Relaxed structures: F-43m ZnSe(110) on Fm-3m LaP(100)

5 cells of ZnSe(110) on 6 of LaP(100), with [1-11] along [01-3]; the film is strained by +1.7% and −4.1% in the plane and +0.4% along its normal. The learned potential PET-MAD placed the film on the substrate, for up to three pairs of terminations. DFT then relaxed up to 6 Å on each side of the interface, with the rest of the substrate held and the rest of the film rigid, and the same atoms of each slab alone.

The strained slab of F-43m ZnSe(110) alone (50 Se and 50 Zn atoms), relaxed in r2SCAN+rVV10:
100
Lattice="4.2778 8.5556 0 -8.5556 8.5556 0 0 0 32" pbc="T T F"
Se -1.66 3.387 6.821
Se 1.763 5.097 6.821
Se -4.224 8.517 6.821
Se -0.803 10.23 6.822
Se -3.369 15.363 6.823
Zn 0.582 3.179 7.491
Zn -5.404 6.6 7.49
Zn -1.984 8.313 7.492
Zn 1.439 10.024 7.49
Zn -4.55 13.444 7.49
Zn -2.213 4.503 8.899
Zn 1.21 6.215 8.899
Zn -4.78 9.635 8.898
Zn -1.358 11.347 8.901
Zn -3.923 16.48 8.901
Se -4.592 4.98 9.027
Se -1.17 6.692 9.026
Se 2.253 8.403 9.025
Se -7.159 10.113 9.025
Se -3.738 11.825 9.026
Zn 0.77 2.821 11.024
Se -1.608 3.294 10.973
Se 1.814 5.007 10.972
Zn -5.22 6.244 11.024
Zn -1.798 7.954 11.024
Se -4.176 8.429 10.972
Zn 1.625 9.666 11.025
Se -0.753 10.14 10.973
Zn -4.364 13.088 11.024
Se -3.318 15.273 10.973
Zn -2.218 4.518 12.996
Se -4.591 4.985 12.996
Zn 1.204 6.229 12.996
Se -1.169 6.696 12.996
Se 2.254 8.407 12.996
Zn -4.785 9.651 12.996
Se -7.157 10.118 12.996
Zn -1.362 11.362 12.996
Se -3.735 11.83 12.996
Zn -3.929 16.496 12.996
Zn 0.777 2.807 14.999
Se -1.596 3.274 14.999
Se 1.826 4.985 14.999
Zn -5.212 6.229 14.999
Zn -1.79 7.94 14.999
Se -4.163 8.407 14.999
Zn 1.632 9.651 14.999
Se -0.741 10.118 14.999
Zn -4.357 13.073 14.999
Se -3.307 15.252 14.999
Zn -2.218 4.518 17.003
Se -4.591 4.985 17.003
Zn 1.204 6.229 17.003
Se -1.169 6.696 17.003
Se 2.254 8.407 17.003
Zn -4.785 9.651 17.003
Se -7.157 10.118 17.003
Zn -1.362 11.362 17.003
Se -3.735 11.83 17.003
Zn -3.929 16.496 17.003
Zn 0.777 2.807 19.006
Se -1.596 3.274 19.006
Se 1.826 4.985 19.006
Zn -5.212 6.229 19.006
Zn -1.79 7.94 19.006
Se -4.163 8.407 19.006
Zn 1.632 9.651 19.006
Se -0.741 10.118 19.006
Zn -4.357 13.073 19.006
Se -3.307 15.252 19.006
Zn -2.223 4.529 20.977
Se -4.601 5.003 21.028
Zn 1.199 6.24 20.977
Se -1.179 6.715 21.028
Se 2.243 8.426 21.028
Zn -4.79 9.662 20.977
Se -7.168 10.137 21.028
Zn -1.368 11.373 20.977
Se -3.746 11.848 21.028
Zn -3.934 16.507 20.977
Se -1.596 3.265 22.976
Se 1.826 4.976 22.976
Se -4.163 8.398 22.976
Se -0.741 10.11 22.976
Se -3.307 15.243 22.976
Zn 0.784 2.787 23.102
Zn -5.205 6.209 23.102
Zn -1.783 7.92 23.102
Zn 1.639 9.631 23.102
Zn -4.349 13.053 23.102
Zn -2.408 4.884 24.511
Zn 1.014 6.595 24.511
Zn -4.975 10.017 24.511
Zn -1.553 11.729 24.511
Zn -4.12 16.862 24.511
Se -4.651 5.092 25.179
Se -1.228 6.803 25.179
Se 2.194 8.514 25.179
Se -7.217 10.225 25.179
Se -3.795 11.937 25.179
